Relaxed structures: RbYOS

In RbYOS, one S atom in 8 was replaced by P, Se or Te. All runs used one cell of 32 atoms, in which the atoms and the lattice relaxed.

P substituting for S in RbYOS (Pmm2), 1 in 8, spin-polarized, relaxed in PBEsol (VASP):
{"group": "Fmm2", "cell": {"a": 14.787, "b": 17.504, "c": 13.737}, "sites": [["O", "16e", 0.125, 0.1235, 0.5377], ["O", "16e", 0.127, 0.1292, 0.0301], ["P", "4a", 0, 0, 0.2122], ["Rb", "8d", 0.1229, 0, 0.4077], ["Rb", "8d", 0.1294, 0, 0.9019], ["Rb", "16e", 0.1249, 0.245, 0.4], ["S", "4a", 0, 0, 0.7212], ["S", "8b", 0.25, 0.25, 0.217], ["S", "8c", 0, 0.2492, 0.7162], ["S", "8d", 0.2363, 0, 0.2156], ["Y", "8c", 0, 0.1243, 0.6162], ["Y", "8c", 0, 0.1296, 0.1061], ["Y", "16e", 0.2485, 0.126, 0.1134]]}

Se substituting for S in RbYOS (Pmm2), 1 in 8, relaxed in PBEsol (VASP):
{"group": "Fmm2", "cell": {"a": 14.921, "b": 17.451, "c": 13.698}, "sites": [["O", "16e", 0.1253, 0.1252, 0.5353], ["O", "16e", 0.1254, 0.1267, 0.0335], ["Rb", "8d", 0.1242, 0, 0.9014], ["Rb", "8d", 0.1307, 0, 0.4052], ["Rb", "16e", 0.1251, 0.2483, 0.4001], ["S", "4a", 0, 0, 0.717], ["S", "8b", 0.25, 0.25, 0.2168], ["S", "8c", 0, 0.2482, 0.7164], ["S", "8d", 0.2484, 0, 0.7155], ["Se", "4a", 0, 0, 0.2203], ["Y", "8c", 0, 0.1241, 0.6124], ["Y", "8c", 0, 0.1291, 0.1099], ["Y", "16e", 0.2498, 0.1254, 0.1129]]}

Te substituting for S in RbYOS (Pmm2), 1 in 8, relaxed in PBEsol (VASP):
{"group": "Fmm2", "cell": {"a": 14.955, "b": 17.639, "c": 13.707}, "sites": [["O", "16e", 0.1259, 0.1294, 0.0319], ["O", "16e", 0.1261, 0.1257, 0.5364], ["Rb", "8d", 0.1222, 0, 0.9019], ["Rb", "8d", 0.1418, 0, 0.4137], ["Rb", "16e", 0.1254, 0.2455, 0.3987], ["S", "4a", 0, 0, 0.7162], ["S", "8b", 0.25, 0.25, 0.2165], ["S", "8c", 0, 0.2451, 0.7156], ["S", "8d", 0.2457, 0, 0.7126], ["Te", "4a", 0, 0, 0.2265], ["Y", "8c", 0, 0.1227, 0.6117], ["Y", "8c", 0, 0.1359, 0.1055], ["Y", "16e", 0.2493, 0.1262, 0.1135]]}
